Relaxed surfaces of LiCo2P5O15 (Pc)

Miller indices refer to the conventional cell with roughly a = 5.3 Å, b = 8.5 Å, c = 13.5 Å, beta = 107.7°. A slab's termination, or an adsorbate's site, needn't be the most stable one. Unless it was free, the lattice is the bulk crystal's, which may come from another functional.

A (010) slab with OH added as an adsorbate (Co4HLi2O31P10, net moment 1 μB), relaxed in r2SCAN+U with the first 12 atoms held:
48
Lattice="5.2308 0 0 -1.4 12.6363 0 0 0 24.8323" pbc="T T F"
O 0.024 2.31 5.811
O 1.386 4.559 5.886
P 0.717 3.382 6.492
Li 2.093 5.806 6.92
O 1.833 2.822 7.571
O -0.399 4.088 7.574
O 3.431 0.944 8.206
O 3.457 6.125 8.158
P 2.128 1.599 8.501
P -0.526 5.327 8.477
O 0.751 6.147 8.535
O 0.934 0.734 8.705
Co 4.568 0.105 9.563
Co 2.189 6.824 9.698
O 2.398 2.455 9.91
O 4.512 4.631 9.907
O 1.756 11.407 9.986
O 3.768 7.856 10.182
O -0.112 9.852 10.363
P 0.66 11.106 10.932
P -0.412 8.444 11.036
O 0.913 7.708 11.118
O -0.429 12.135 11.196
O 4.01 1.066 11.326
O 2.613 5.57 11.281
P 2.908 2.117 11.358
P 3.954 4.874 11.374
O 3.672 3.405 11.866
O 1.754 1.924 12.272
O -0.215 5.394 12.25
O 1.245 10.58 12.298
O -0.938 8.817 12.458
Co 0.349 0.58 12.783
Co 1.356 6.525 12.822
O 2.905 11.923 13.583
O 2.961 7.089 13.733
P 1.537 11.314 13.706
P 4.134 7.987 13.89
O 0.368 12.222 13.975
O -0.063 1.626 14.204
H 0.465 2.434 14.248
O 0.223 7.365 14.174
O 1.557 10.12 14.68
O 3.895 9.2 14.825
Li -1.155 12.317 15.323
P 2.72 9.742 15.858
O 3.244 11.052 16.315
O 2.177 8.673 16.668
